Relaxed structures from a DFT study of these cases:
- a single Cu adatom on TiN(111), with a full layer of NH in the places of the next N
- a 2-atom Cu cluster on TiN(111), with a full layer of NH in the places of the next N
- a 3-atom Cu cluster on TiN(111), with a full layer of NH in the places of the next N
- a 4-atom Cu cluster on TiN(111), with a full layer of NH in the places of the next N
- a 5-atom Cu cluster on TiN(111), with a full layer of NH in the places of the next N
- a 6-atom Cu cluster on TiN(111), with a full layer of NH in the places of the next N

They can include metastable forms and reference structures, such as a clean host or a free molecule. Learned potentials proposed many of the starting structures, and made any amorphous part.

A slab (Cu3H12N48O12Ti48), relaxed in r2SCAN+rVV10 with the first 48 atoms held:
123
Lattice="10.3475 0 0 -5.1737 8.9612 0 0 0 28.9" pbc="T T F"
O 1.725 0 2
O 6.898 0 2
O -0.862 1.494 2
O 4.311 1.494 2
O 1.725 2.987 2
O 6.898 2.987 2
O -0.862 4.481 2
O 4.311 4.481 2
O -3.449 5.974 2
O 1.725 5.974 2
O -0.862 7.468 2
O 4.311 7.468 2
Ti 3.449 0 2.95
Ti 8.623 0 2.95
Ti 0.862 1.494 2.95
Ti 6.036 1.494 2.95
Ti -1.725 2.987 2.95
Ti 3.449 2.987 2.95
Ti 0.862 4.481 2.95
Ti 6.036 4.481 2.95
Ti -1.725 5.974 2.95
Ti 3.449 5.974 2.95
Ti -4.312 7.468 2.95
Ti 0.862 7.468 2.95
N 0 0 4.17
N 5.174 0 4.17
N 2.587 1.494 4.17
N 7.761 1.494 4.17
N 0 2.987 4.17
N 5.174 2.987 4.17
N -2.587 4.481 4.17
N 2.587 4.481 4.17
N 0 5.974 4.17
N 5.174 5.974 4.17
N -2.587 7.468 4.17
N 2.587 7.468 4.17
Ti 1.725 0 5.389
Ti 6.898 0 5.389
Ti -0.862 1.494 5.389
Ti 4.311 1.494 5.389
Ti 1.725 2.987 5.389
Ti 6.898 2.987 5.389
Ti -0.862 4.481 5.389
Ti 4.311 4.481 5.389
Ti -3.449 5.974 5.389
Ti 1.725 5.974 5.389
Ti -0.862 7.468 5.389
Ti 4.311 7.468 5.389
N 3.446 0 6.604
N 8.625 0 6.603
N 0.861 1.494 6.609
N 6.036 1.495 6.602
N -1.724 2.989 6.606
N 3.448 2.986 6.607
N 0.863 4.48 6.607
N 6.036 4.482 6.607
N -1.726 5.975 6.607
N 3.45 5.972 6.606
N 0.862 7.467 6.602
N 6.035 7.468 6.609
Ti 5.169 0 7.802
Ti 10.342 0 7.827
Ti 2.584 1.49 7.823
Ti 7.764 1.494 7.81
Ti -0.001 2.991 7.822
Ti 5.173 2.988 7.813
Ti -2.587 4.485 7.822
Ti 2.587 4.476 7.823
Ti -0.001 5.973 7.814
Ti 5.172 5.97 7.822
Ti -2.59 7.471 7.823
Ti 2.59 7.467 7.81
N 6.9 0 9.025
N 4.306 1.495 9.037
N 9.485 1.492 9.05
N 6.899 2.991 9.035
N -0.863 4.481 9.05
N 4.311 4.481 9.05
N 1.726 5.971 9.035
N -0.868 7.466 9.037
N 4.311 7.47 9.05
N 1.726 0 9.052
N 1.727 2.989 9.052
N -3.447 5.973 9.052
Ti 6.033 1.49 10.249
Ti 0.859 7.472 10.249
Ti 3.462 0 10.291
Ti 8.618 0.001 10.306
Ti 0.872 1.495 10.291
Ti 3.457 3.001 10.305
Ti 8.618 2.969 10.287
Ti 0.857 4.49 10.296
Ti 6.031 4.473 10.296
Ti -1.716 5.961 10.305
Ti 3.444 5.993 10.287
Ti -4.302 7.468 10.291
N 0.004 0 11.347
N 5.178 0 11.318
N 2.593 1.495 11.35
N 7.75 1.489 11.332
N 0 2.985 11.344
N 5.18 2.981 11.338
N 0.006 5.98 11.338
N 5.174 5.976 11.344
N -2.581 7.467 11.35
N 2.577 7.473 11.332
N 2.582 4.492 11.351
N 7.756 4.469 11.351
H 10.303 0 12.361
H 2.641 1.491 12.365
H 7.586 1.5 12.358
H 5.29 2.829 12.361
H -0.029 2.996 12.359
H 7.752 4.42 12.368
H 2.579 4.542 12.368
H 5.146 5.965 12.359
H 0.114 6.135 12.361
H -2.533 7.472 12.365
H 2.412 7.465 12.358
H 0.106 8.96 12.351
Cu 6.412 0.012 14.145
Cu 6.391 2.272 14.186
Cu 1.207 6.713 14.186

A slab (Cu3H12N48O12Ti48), relaxed in r2SCAN+rVV10 with the first 48 atoms held:
123
Lattice="10.3475 0 0 -5.1737 8.9612 0 0 0 28.9" pbc="T T F"
O 1.725 0 2
O 6.898 0 2
O -0.862 1.494 2
O 4.311 1.494 2
O 1.725 2.987 2
O 6.898 2.987 2
O -0.862 4.481 2
O 4.311 4.481 2
O -3.449 5.974 2
O 1.725 5.974 2
O -0.862 7.468 2
O 4.311 7.468 2
Ti 3.449 0 2.95
Ti 8.623 0 2.95
Ti 0.862 1.494 2.95
Ti 6.036 1.494 2.95
Ti -1.725 2.987 2.95
Ti 3.449 2.987 2.95
Ti 0.862 4.481 2.95
Ti 6.036 4.481 2.95
Ti -1.725 5.974 2.95
Ti 3.449 5.974 2.95
Ti -4.312 7.468 2.95
Ti 0.862 7.468 2.95
N 0 0 4.17
N 5.174 0 4.17
N 2.587 1.494 4.17
N 7.761 1.494 4.17
N 0 2.987 4.17
N 5.174 2.987 4.17
N -2.587 4.481 4.17
N 2.587 4.481 4.17
N 0 5.974 4.17
N 5.174 5.974 4.17
N -2.587 7.468 4.17
N 2.587 7.468 4.17
Ti 1.725 0 5.389
Ti 6.898 0 5.389
Ti -0.862 1.494 5.389
Ti 4.311 1.494 5.389
Ti 1.725 2.987 5.389
Ti 6.898 2.987 5.389
Ti -0.862 4.481 5.389
Ti 4.311 4.481 5.389
Ti -3.449 5.974 5.389
Ti 1.725 5.974 5.389
Ti -0.862 7.468 5.389
Ti 4.311 7.468 5.389
N 8.623 0 6.604
N 0.859 1.5 6.608
N 6.037 1.49 6.604
N -1.725 2.991 6.613
N 3.45 2.987 6.604
N 0.859 4.482 6.613
N 6.04 4.479 6.608
N -1.725 5.975 6.614
N 3.452 5.971 6.604
N -4.31 7.469 6.605
N 0.862 7.463 6.608
N -1.727 8.96 6.605
Ti -0.001 0.004 7.818
Ti 2.583 1.496 7.818
Ti 7.757 1.484 7.822
Ti -0.006 2.997 7.847
Ti 5.174 2.977 7.817
Ti 2.597 4.479 7.822
Ti 5.181 5.977 7.823
Ti -2.593 7.478 7.834
Ti 2.595 7.462 7.817
Ti -0.006 8.957 7.823
Ti -2.577 4.485 7.853
Ti -0.009 5.967 7.853
N 1.722 0.005 9.046
N 4.313 1.493 9.042
N 9.481 1.495 9.047
N 1.725 2.991 9.047
N 6.904 2.979 9.043
N 4.312 4.479 9.041
N 1.729 5.965 9.043
N 4.311 7.466 9.042
N 1.726 8.96 9.04
N -0.87 4.495 9.098
N -3.441 5.98 9.053
N -0.872 7.463 9.053
Ti 0.878 1.466 10.244
Ti 6.006 4.483 10.231
Ti 0.876 7.495 10.231
Ti 3.477 0.009 10.251
Ti 8.634 0.002 10.269
Ti 6.045 1.504 10.285
Ti 3.442 2.979 10.269
Ti 8.618 2.972 10.295
Ti 0.878 4.478 10.294
Ti -1.737 5.997 10.314
Ti 3.436 5.972 10.285
Ti 6.015 7.448 10.252
N 5.186 0.001 11.341
N 5.175 2.989 11.344
N 5.167 5.964 11.341
N 2.585 7.467 11.344
N 2.587 1.487 11.351
N 7.761 1.485 11.361
N 0.013 2.964 11.438
N 2.594 4.476 11.361
N 7.726 4.452 11.39
N 0.042 5.99 11.389
N -5.167 8.958 11.352
N -2.612 7.512 11.483
H -2.989 8.169 12.174
H 0.3 2.467 12.283
H 7.244 4.339 12.282
H 0.379 6.349 12.283
H 2.64 1.521 12.366
H 7.77 1.481 12.376
H 5.136 2.992 12.358
H 2.59 4.465 12.376
H 5.181 5.977 12.356
H 2.6 7.503 12.358
H 5.123 8.926 12.365
H -0.009 8.955 12.356
Cu -0.819 4.403 12.526
Cu -1.987 6.427 12.952
Cu -1.233 5.137 14.689

A slab (Cu3H12N48O12Ti48), relaxed in r2SCAN+rVV10 with the first 48 atoms held:
123
Lattice="10.3475 0 0 -5.1737 8.9612 0 0 0 28.9" pbc="T T F"
O 1.725 0 2
O 6.898 0 2
O -0.862 1.494 2
O 4.311 1.494 2
O 1.725 2.987 2
O 6.898 2.987 2
O -0.862 4.481 2
O 4.311 4.481 2
O -3.449 5.974 2
O 1.725 5.974 2
O -0.862 7.468 2
O 4.311 7.468 2
Ti 3.449 0 2.95
Ti 8.623 0 2.95
Ti 0.862 1.494 2.95
Ti 6.036 1.494 2.95
Ti -1.725 2.987 2.95
Ti 3.449 2.987 2.95
Ti 0.862 4.481 2.95
Ti 6.036 4.481 2.95
Ti -1.725 5.974 2.95
Ti 3.449 5.974 2.95
Ti -4.312 7.468 2.95
Ti 0.862 7.468 2.95
N 0 0 4.17
N 5.174 0 4.17
N 2.587 1.494 4.17
N 7.761 1.494 4.17
N 0 2.987 4.17
N 5.174 2.987 4.17
N -2.587 4.481 4.17
N 2.587 4.481 4.17
N 0 5.974 4.17
N 5.174 5.974 4.17
N -2.587 7.468 4.17
N 2.587 7.468 4.17
Ti 1.725 0 5.389
Ti 6.898 0 5.389
Ti -0.862 1.494 5.389
Ti 4.311 1.494 5.389
Ti 1.725 2.987 5.389
Ti 6.898 2.987 5.389
Ti -0.862 4.481 5.389
Ti 4.311 4.481 5.389
Ti -3.449 5.974 5.389
Ti 1.725 5.974 5.389
Ti -0.862 7.468 5.389
Ti 4.311 7.468 5.389
N 3.445 0.003 6.608
N 8.622 0 6.603
N 0.865 1.495 6.613
N 6.036 1.496 6.605
N -1.717 2.987 6.607
N 3.45 2.987 6.614
N 0.865 4.479 6.613
N 6.036 4.478 6.605
N -1.725 5.974 6.604
N 3.445 5.971 6.609
N 0.859 7.469 6.604
N 6.032 7.467 6.604
Ti 5.172 0.007 7.822
Ti 7.765 1.495 7.817
Ti 0.01 2.987 7.846
Ti 5.185 2.987 7.833
Ti -2.583 4.479 7.817
Ti -0.007 5.982 7.821
Ti 5.173 5.967 7.822
Ti -2.596 7.463 7.816
Ti 2.578 7.472 7.816
Ti 5.167 8.953 7.821
Ti 2.585 1.504 7.852
Ti 2.585 4.47 7.852
N 1.714 0.001 9.043
N -0.859 1.491 9.046
N 6.904 2.987 9.046
N -0.859 4.484 9.046
N 1.714 5.973 9.043
N 6.897 5.975 9.042
N -0.864 7.467 9.041
N 4.309 7.469 9.041
N 1.723 8.96 9.042
N 4.312 1.504 9.053
N 1.741 2.987 9.097
N 4.313 4.47 9.053
Ti 8.59 2.987 10.243
Ti 3.466 5.999 10.23
Ti -1.708 8.936 10.231
Ti 8.619 0.01 10.268
Ti 0.851 1.482 10.293
Ti 6.029 1.465 10.251
Ti 3.475 2.986 10.313
Ti 0.851 4.492 10.294
Ti 6.029 4.509 10.252
Ti -1.729 5.964 10.268
Ti -4.307 7.481 10.285
Ti 0.866 7.455 10.285
N 5.168 5.986 11.341
N -2.586 7.47 11.343
N 2.587 7.466 11.343
N -0.005 8.95 11.341
N 2.58 1.45 11.388
N 7.755 1.498 11.351
N -0.027 2.987 11.437
N 2.58 4.525 11.389
N 7.755 4.477 11.351
N -0.008 5.978 11.36
N 5.166 8.957 11.36
N 5.225 2.988 11.482
H 5.979 2.979 12.176
H 2.718 0.981 12.284
H -0.606 2.985 12.279
H 2.72 4.999 12.281
H 5.171 0.012 12.356
H 10.332 0.005 12.376
H 7.759 1.435 12.365
H -2.589 4.538 12.365
H -0.015 5.97 12.376
H 5.171 5.964 12.356
H -2.562 7.44 12.358
H 2.612 7.497 12.357
Cu 1.628 2.991 12.53
Cu 3.965 2.991 12.945
Cu 2.479 2.987 14.689

A slab (Cu3H12N48O12Ti48), relaxed in RPBE with the first 48 atoms held:
123
Lattice="10.3475 0 0 -5.1737 8.9612 0 0 0 28.9" pbc="T T F"
O 1.725 0 2
O 6.898 0 2
O -0.862 1.494 2
O 4.311 1.494 2
O 1.725 2.987 2
O 6.898 2.987 2
O -0.862 4.481 2
O 4.311 4.481 2
O -3.449 5.974 2
O 1.725 5.974 2
O -0.862 7.468 2
O 4.311 7.468 2
Ti 3.449 0 2.95
Ti 8.623 0 2.95
Ti 0.862 1.494 2.95
Ti 6.036 1.494 2.95
Ti -1.725 2.987 2.95
Ti 3.449 2.987 2.95
Ti 0.862 4.481 2.95
Ti 6.036 4.481 2.95
Ti -1.725 5.974 2.95
Ti 3.449 5.974 2.95
Ti -4.312 7.468 2.95
Ti 0.862 7.468 2.95
N 0 0 4.17
N 5.174 0 4.17
N 2.587 1.494 4.17
N 7.761 1.494 4.17
N 0 2.987 4.17
N 5.174 2.987 4.17
N -2.587 4.481 4.17
N 2.587 4.481 4.17
N 0 5.974 4.17
N 5.174 5.974 4.17
N -2.587 7.468 4.17
N 2.587 7.468 4.17
Ti 1.725 0 5.389
Ti 6.898 0 5.389
Ti -0.862 1.494 5.389
Ti 4.311 1.494 5.389
Ti 1.725 2.987 5.389
Ti 6.898 2.987 5.389
Ti -0.862 4.481 5.389
Ti 4.311 4.481 5.389
Ti -3.449 5.974 5.389
Ti 1.725 5.974 5.389
Ti -0.862 7.468 5.389
Ti 4.311 7.468 5.389
N 3.45 0.001 6.638
N 8.623 0 6.641
N 0.863 1.493 6.642
N 6.037 1.493 6.639
N -1.723 2.986 6.638
N 3.449 2.987 6.64
N 0.862 4.479 6.639
N 6.035 4.48 6.637
N -1.725 5.974 6.635
N 3.447 5.974 6.639
N -4.312 7.469 6.637
N 0.863 7.468 6.639
Ti 5.177 0.003 7.878
Ti 2.591 1.494 7.878
Ti 7.764 1.493 7.881
Ti 0 2.984 7.882
Ti 5.174 2.986 7.876
Ti -2.585 4.478 7.867
Ti 2.585 4.478 7.879
Ti -0.001 5.973 7.871
Ti 5.171 5.976 7.871
Ti -2.588 7.469 7.87
Ti 2.585 7.465 7.878
Ti -5.172 8.957 7.883
N 6.897 0.001 9.123
N -0.864 1.494 9.126
N 4.312 1.494 9.124
N 1.723 2.99 9.125
N 6.898 2.983 9.117
N -0.86 4.478 9.117
N 4.309 4.48 9.114
N -3.449 5.976 9.106
N 1.726 5.973 9.12
N -0.862 7.469 9.109
N 4.313 7.468 9.124
N -3.451 8.96 9.123
Ti 8.619 0.005 10.383
Ti 0.858 1.499 10.384
Ti 6.022 1.49 10.397
Ti 3.452 2.986 10.385
Ti 8.614 2.996 10.388
Ti 0.865 4.495 10.397
Ti 6.039 4.48 10.351
Ti -1.723 5.97 10.354
Ti 3.467 5.978 10.384
Ti -4.306 7.462 10.396
Ti 0.86 7.462 10.376
Ti -1.733 8.951 10.375
N -0.001 0.003 11.468
N 2.584 1.493 11.464
N 7.757 1.495 11.472
N -0.001 2.99 11.47
N 5.173 2.991 11.466
N 2.592 4.483 11.47
N 7.758 4.482 11.452
N -0.002 5.979 11.459
N 5.181 5.97 11.461
N -2.584 7.461 11.46
N 2.588 7.469 11.464
N -0.006 8.951 11.468
H 2.604 1.467 12.485
H 7.747 1.516 12.493
H -0.015 3.02 12.49
H 5.217 3.092 12.487
H 2.621 4.502 12.491
H 7.696 4.568 12.478
H 5.26 5.881 12.493
H -0.117 6.037 12.489
H -2.505 7.375 12.486
H 2.565 7.444 12.485
H -0.05 8.884 12.49
H 5.189 8.926 12.488
Cu -2.813 5.909 14.708
Cu -0.714 6.912 14.738
Cu 5.438 4.905 14.768

A slab (Cu3H12N48O12Ti48), relaxed in PBEsol with the first 48 atoms held:
123
Lattice="10.3475 0 0 -5.1737 8.9612 0 0 0 28.9" pbc="T T F"
O 1.725 0 2
O 6.898 0 2
O -0.862 1.494 2
O 4.311 1.494 2
O 1.725 2.987 2
O 6.898 2.987 2
O -0.862 4.481 2
O 4.311 4.481 2
O -3.449 5.974 2
O 1.725 5.974 2
O -0.862 7.468 2
O 4.311 7.468 2
Ti 3.449 0 2.95
Ti 8.623 0 2.95
Ti 0.862 1.494 2.95
Ti 6.036 1.494 2.95
Ti -1.725 2.987 2.95
Ti 3.449 2.987 2.95
Ti 0.862 4.481 2.95
Ti 6.036 4.481 2.95
Ti -1.725 5.974 2.95
Ti 3.449 5.974 2.95
Ti -4.312 7.468 2.95
Ti 0.862 7.468 2.95
N 0 0 4.17
N 5.174 0 4.17
N 2.587 1.494 4.17
N 7.761 1.494 4.17
N 0 2.987 4.17
N 5.174 2.987 4.17
N -2.587 4.481 4.17
N 2.587 4.481 4.17
N 0 5.974 4.17
N 5.174 5.974 4.17
N -2.587 7.468 4.17
N 2.587 7.468 4.17
Ti 1.725 0 5.389
Ti 6.898 0 5.389
Ti -0.862 1.494 5.389
Ti 4.311 1.494 5.389
Ti 1.725 2.987 5.389
Ti 6.898 2.987 5.389
Ti -0.862 4.481 5.389
Ti 4.311 4.481 5.389
Ti -3.449 5.974 5.389
Ti 1.725 5.974 5.389
Ti -0.862 7.468 5.389
Ti 4.311 7.468 5.389
N 3.45 0.002 6.591
N 0.863 1.493 6.595
N 6.037 1.493 6.591
N -1.722 2.984 6.59
N 3.447 2.987 6.593
N 0.863 4.479 6.593
N 6.035 4.48 6.588
N -1.724 5.975 6.587
N 3.447 5.974 6.592
N -4.313 7.47 6.589
N 0.863 7.469 6.593
N 3.45 8.96 6.594
Ti 5.178 0.005 7.799
Ti 2.591 1.495 7.801
Ti 7.763 1.493 7.801
Ti -0.001 2.984 7.803
Ti 5.173 2.984 7.792
Ti -2.583 4.477 7.78
Ti 2.583 4.479 7.802
Ti 0 5.973 7.791
Ti 5.17 5.977 7.787
Ti -2.589 7.47 7.787
Ti 2.584 7.464 7.8
Ti -5.171 8.957 7.804
N 6.896 0.002 9.018
N -0.864 1.496 9.019
N 4.312 1.493 9.017
N 1.724 2.992 9.021
N 6.899 2.98 9.003
N -0.859 4.478 9.008
N 4.307 4.48 9.002
N -3.449 5.977 8.99
N 1.726 5.973 9.018
N -0.86 7.469 8.998
N 4.315 7.468 9.018
N -3.452 8.96 9.016
Ti 8.619 0.01 10.244
Ti 0.859 1.503 10.246
Ti 8.613 3.001 10.247
Ti 6.041 4.479 10.19
Ti -1.727 5.967 10.207
Ti 3.474 5.98 10.248
Ti 0.859 7.46 10.242
Ti -1.737 8.947 10.233
Ti 6.019 1.492 10.262
Ti 3.46 2.986 10.251
Ti 0.868 4.499 10.265
Ti -4.305 7.462 10.262
N -0.002 0.006 11.301
N 2.583 1.492 11.298
N 7.756 1.499 11.306
N -0.001 2.992 11.305
N 5.176 2.995 11.298
N 2.6 4.483 11.308
N 7.753 4.483 11.277
N -0.008 5.982 11.296
N 5.185 5.966 11.291
N -2.584 7.456 11.29
N 2.589 7.471 11.297
N -0.01 8.947 11.305
H 2.617 1.457 12.321
H 7.73 1.538 12.33
H -0.034 3.036 12.328
H 5.285 3.192 12.321
H 2.642 4.504 12.333
H 7.633 4.571 12.318
H 5.32 5.799 12.324
H -0.22 6.059 12.327
H -2.444 7.331 12.329
H 2.583 7.442 12.321
H -5.148 8.915 12.324
H -0.08 8.879 12.331
Cu 5.551 4.528 14.109
Cu -2.915 5.774 14.052
Cu -1.012 6.985 14.111

A slab (Cu3H12N48O12Ti48), relaxed in RPBE with the first 48 atoms held:
123
Lattice="10.3475 0 0 -5.1737 8.9612 0 0 0 28.9" pbc="T T F"
O 1.725 0 2
O 6.898 0 2
O -0.862 1.494 2
O 4.311 1.494 2
O 1.725 2.987 2
O 6.898 2.987 2
O -0.862 4.481 2
O 4.311 4.481 2
O -3.449 5.974 2
O 1.725 5.974 2
O -0.862 7.468 2
O 4.311 7.468 2
Ti 3.449 0 2.95
Ti 8.623 0 2.95
Ti 0.862 1.494 2.95
Ti 6.036 1.494 2.95
Ti -1.725 2.987 2.95
Ti 3.449 2.987 2.95
Ti 0.862 4.481 2.95
Ti 6.036 4.481 2.95
Ti -1.725 5.974 2.95
Ti 3.449 5.974 2.95
Ti -4.312 7.468 2.95
Ti 0.862 7.468 2.95
N 0 0 4.17
N 5.174 0 4.17
N 2.587 1.494 4.17
N 7.761 1.494 4.17
N 0 2.987 4.17
N 5.174 2.987 4.17
N -2.587 4.481 4.17
N 2.587 4.481 4.17
N 0 5.974 4.17
N 5.174 5.974 4.17
N -2.587 7.468 4.17
N 2.587 7.468 4.17
Ti 1.725 0 5.389
Ti 6.898 0 5.389
Ti -0.862 1.494 5.389
Ti 4.311 1.494 5.389
Ti 1.725 2.987 5.389
Ti 6.898 2.987 5.389
Ti -0.862 4.481 5.389
Ti 4.311 4.481 5.389
Ti -3.449 5.974 5.389
Ti 1.725 5.974 5.389
Ti -0.862 7.468 5.389
Ti 4.311 7.468 5.389
N 3.445 0.004 6.642
N 8.622 0.001 6.636
N 0.866 1.497 6.647
N 6.036 1.497 6.638
N -1.717 2.987 6.64
N 3.45 2.987 6.648
N 0.866 4.478 6.647
N 6.036 4.478 6.638
N -1.725 5.974 6.636
N 3.445 5.971 6.642
N 0.859 7.468 6.636
N 6.032 7.468 6.636
Ti 5.172 0.007 7.877
Ti 2.586 1.506 7.915
Ti 7.764 1.497 7.874
Ti 0.011 2.987 7.906
Ti 5.184 2.987 7.895
Ti -2.583 4.478 7.875
Ti 2.586 4.469 7.915
Ti -0.006 5.982 7.878
Ti 5.172 5.968 7.877
Ti -2.596 7.463 7.871
Ti 2.578 7.473 7.871
Ti 5.168 8.954 7.878
N 1.715 0.004 9.117
N 6.896 0 9.113
N -0.857 1.493 9.122
N 4.311 1.506 9.132
N 6.901 2.987 9.122
N -0.857 4.481 9.122
N 4.311 4.469 9.132
N 1.715 5.971 9.117
N 6.896 5.975 9.113
N -0.864 7.466 9.111
N 4.31 7.47 9.111
N 1.745 2.987 9.182
Ti 6.028 1.462 10.344
Ti 8.586 2.987 10.335
Ti 6.028 4.512 10.345
Ti 3.468 6.004 10.319
Ti -1.705 8.932 10.319
Ti 8.619 0.012 10.356
Ti 0.852 1.485 10.399
Ti 3.478 2.987 10.444
Ti 0.851 4.489 10.399
Ti -1.729 5.963 10.356
Ti -4.305 7.483 10.373
Ti 0.869 7.453 10.373
N 2.579 1.442 11.512
N 7.753 1.496 11.471
N 2.579 4.533 11.513
N 7.753 4.479 11.47
N -0.009 5.98 11.479
N 5.171 5.992 11.457
N -2.585 7.467 11.46
N 2.589 7.469 11.46
N -0.003 8.944 11.457
N 5.165 8.956 11.479
N -0.028 2.987 11.571
N 5.218 2.988 11.63
H 6.014 2.979 12.284
H 2.729 0.974 12.412
H -0.628 2.986 12.404
H 2.729 5.004 12.41
H 7.761 1.425 12.49
H -2.587 4.548 12.489
H -0.026 5.986 12.5
H 5.176 5.977 12.478
H -2.564 7.435 12.48
H 2.61 7.501 12.48
H 0.003 8.959 12.478
H 5.148 8.95 12.5
Cu 1.625 2.99 12.738
Cu 4.017 2.991 13.195
Cu 2.476 2.989 14.985

A slab (Cu3H12N48O12Ti48), relaxed in PBEsol with the first 48 atoms held:
123
Lattice="10.3475 0 0 -5.1737 8.9612 0 0 0 28.9" pbc="T T F"
O 1.725 0 2
O 6.898 0 2
O -0.862 1.494 2
O 4.311 1.494 2
O 1.725 2.987 2
O 6.898 2.987 2
O -0.862 4.481 2
O 4.311 4.481 2
O -3.449 5.974 2
O 1.725 5.974 2
O -0.862 7.468 2
O 4.311 7.468 2
Ti 3.449 0 2.95
Ti 8.623 0 2.95
Ti 0.862 1.494 2.95
Ti 6.036 1.494 2.95
Ti -1.725 2.987 2.95
Ti 3.449 2.987 2.95
Ti 0.862 4.481 2.95
Ti 6.036 4.481 2.95
Ti -1.725 5.974 2.95
Ti 3.449 5.974 2.95
Ti -4.312 7.468 2.95
Ti 0.862 7.468 2.95
N 0 0 4.17
N 5.174 0 4.17
N 2.587 1.494 4.17
N 7.761 1.494 4.17
N 0 2.987 4.17
N 5.174 2.987 4.17
N -2.587 4.481 4.17
N 2.587 4.481 4.17
N 0 5.974 4.17
N 5.174 5.974 4.17
N -2.587 7.468 4.17
N 2.587 7.468 4.17
Ti 1.725 0 5.389
Ti 6.898 0 5.389
Ti -0.862 1.494 5.389
Ti 4.311 1.494 5.389
Ti 1.725 2.987 5.389
Ti 6.898 2.987 5.389
Ti -0.862 4.481 5.389
Ti 4.311 4.481 5.389
Ti -3.449 5.974 5.389
Ti 1.725 5.974 5.389
Ti -0.862 7.468 5.389
Ti 4.311 7.468 5.389
N 3.445 0.003 6.594
N 8.623 0 6.589
N 0.866 1.496 6.6
N 6.036 1.496 6.591
N -1.717 2.987 6.594
N 3.45 2.987 6.601
N 0.866 4.479 6.6
N 6.036 4.479 6.591
N -1.725 5.974 6.59
N 3.445 5.971 6.595
N 0.859 7.468 6.59
N 6.033 7.468 6.59
Ti 5.172 0.006 7.8
Ti 2.585 1.504 7.831
Ti 7.764 1.494 7.796
Ti 0.011 2.987 7.826
Ti 5.185 2.987 7.813
Ti -2.583 4.48 7.797
Ti 2.585 4.47 7.831
Ti -0.006 5.982 7.801
Ti 5.172 5.968 7.8
Ti -2.596 7.463 7.796
Ti 2.578 7.473 7.796
Ti 5.167 8.954 7.801
N 1.714 0.003 9.012
N -0.858 1.492 9.014
N 4.312 1.505 9.02
N 6.903 2.987 9.013
N -0.858 4.483 9.014
N 4.312 4.47 9.02
N 1.714 5.971 9.011
N 6.896 5.976 9.008
N -0.864 7.466 9.008
N 4.31 7.47 9.008
N 1.722 8.96 9.008
N 1.744 2.987 9.069
Ti 8.619 0.009 10.219
Ti 6.032 1.46 10.201
Ti 8.59 2.987 10.199
Ti 6.032 4.514 10.202
Ti -1.728 5.965 10.219
Ti 3.466 6.002 10.185
Ti -4.307 7.48 10.236
Ti 0.866 7.456 10.236
Ti -1.707 8.934 10.185
Ti 0.85 1.479 10.253
Ti 3.481 2.987 10.277
Ti 0.849 4.495 10.253
N 7.752 1.498 11.308
N 7.752 4.476 11.308
N -0.009 5.979 11.317
N 5.169 5.987 11.296
N -2.586 7.469 11.299
N 2.588 7.467 11.299
N -0.004 8.948 11.296
N 5.165 8.957 11.317
N 2.582 1.442 11.352
N -0.038 2.987 11.397
N 5.227 2.988 11.442
N 2.582 4.532 11.352
H 6.035 2.979 12.089
H -0.636 2.986 12.236
H 5.172 0.022 12.32
H 10.335 0.003 12.34
H 2.741 0.966 12.252
H 7.757 1.42 12.33
H -2.592 4.552 12.329
H 2.741 5.012 12.25
H -0.013 5.972 12.34
H 5.172 5.953 12.319
H -2.562 7.436 12.322
H 2.612 7.5 12.322
Cu 1.641 2.989 12.402
Cu 3.973 2.991 12.876
Cu 2.456 2.989 14.591
